Relaxed point defects in AlHf2Sc2N3 (P63/mmc)

Each is one defect in a periodic cell, named by the atoms that it adds and removes. Nearby atoms may have rearranged, and its site needn't be the most stable one. Unless it was free, the lattice is the bulk crystal's, which may come from another functional.

One Al vacancy (Al13Hf28N42Sc28, net moment 7.1 μB), relaxed in r2SCAN:
111
Lattice="-7.9656 -2.7594 0 6.3725 -5.5187 0 0 0 24.5811" pbc="T T T"
N -3.188 -5.52 0.009
N -0.001 -5.517 0.009
N 3.186 -5.517 0.011
N -7.963 -2.76 0.009
N -4.781 -2.76 0.011
N -1.592 -2.76 0.011
N 1.593 -2.759 0.014
Sc -1.593 -6.438 1.278
Sc 1.594 -6.442 1.281
Sc -6.371 -3.676 1.278
Sc -3.183 -3.677 1.281
Sc -0.003 -3.679 1.278
Sc 3.188 -3.682 1.278
Sc -1.597 -0.919 1.281
N -0.001 -7.355 2.639
N -4.761 -4.609 2.648
N -1.595 -4.601 2.639
N 1.575 -4.61 2.648
N 4.782 -4.6 2.639
N -3.186 -1.84 2.624
N -0.001 -1.819 2.648
Hf -3.188 -5.519 3.874
Hf 0 -5.517 3.874
Hf 3.191 -5.52 3.871
Hf -4.78 -2.755 3.871
Hf -1.597 -2.762 3.871
Hf 1.593 -2.759 3.858
Hf 0.001 -0.001 3.874
Al 1.639 -6.438 6.145
Al -6.353 -3.713 6.145
Al 3.147 -3.678 6.145
Al -3.21 -3.64 6.145
Al 0.02 -3.646 6.145
Al -1.615 -0.96 6.145
Hf -3.188 -5.519 8.416
Hf 0 -5.517 8.416
Hf 3.191 -5.52 8.419
Hf -4.78 -2.755 8.419
Hf -1.597 -2.762 8.419
Hf 1.593 -2.759 8.433
Hf 0.001 -0.001 8.416
N -4.761 -4.609 9.642
N 1.575 -4.61 9.642
N -0.001 -1.819 9.642
N -0.001 -7.355 9.652
N -1.595 -4.601 9.652
N 4.782 -4.6 9.652
N -3.186 -1.84 9.666
Sc -1.593 -6.438 11.012
Sc 1.594 -6.442 11.009
Sc -6.371 -3.676 11.013
Sc -3.183 -3.677 11.009
Sc -0.003 -3.679 11.013
Sc 3.188 -3.682 11.013
Sc -1.597 -0.919 11.009
N -3.188 -5.52 12.282
N -0.001 -5.517 12.282
N 3.186 -5.517 12.28
N -7.963 -2.76 12.282
N -4.781 -2.76 12.28
N -1.592 -2.76 12.28
N 1.593 -2.759 12.277
Sc 0.001 -7.358 13.557
Sc -4.778 -4.599 13.556
Sc -1.594 -4.599 13.557
Sc 1.592 -4.599 13.556
Sc 4.78 -4.6 13.557
Sc -3.186 -1.84 13.559
Sc 0 -1.839 13.556
N -1.593 -6.438 14.912
N 1.593 -6.438 14.91
N -6.372 -3.68 14.911
N -3.186 -3.68 14.91
N 0.001 -3.679 14.911
N 3.185 -3.679 14.911
N -1.592 -0.92 14.91
Hf -3.186 -5.519 16.143
Hf 0 -5.519 16.143
Hf 3.187 -5.52 16.143
Hf -4.779 -2.758 16.143
Hf -1.594 -2.759 16.143
Hf 1.593 -2.759 16.143
Hf 0 0 16.143
Al 0 -7.358 18.436
Al -4.78 -4.598 18.436
Al -1.593 -4.599 18.436
Al 1.595 -4.599 18.436
Al 4.78 -4.599 18.436
Al -3.186 -1.84 18.436
Al -0.001 -1.841 18.436
Hf -3.186 -5.519 20.728
Hf 0 -5.519 20.728
Hf 3.187 -5.52 20.728
Hf -4.779 -2.758 20.728
Hf -1.594 -2.759 20.728
Hf 1.593 -2.759 20.729
Hf 0 0 20.728
N -1.593 -6.438 21.959
N 1.593 -6.438 21.962
N -6.372 -3.68 21.96
N -3.186 -3.68 21.962
N 0.001 -3.679 21.96
N 3.185 -3.679 21.96
N -1.592 -0.92 21.962
Sc 0.001 -7.358 23.315
Sc -4.778 -4.599 23.316
Sc -1.594 -4.599 23.315
Sc 1.592 -4.599 23.316
Sc 4.78 -4.6 23.315
Sc -3.186 -1.84 23.312
Sc 0 -1.839 23.316
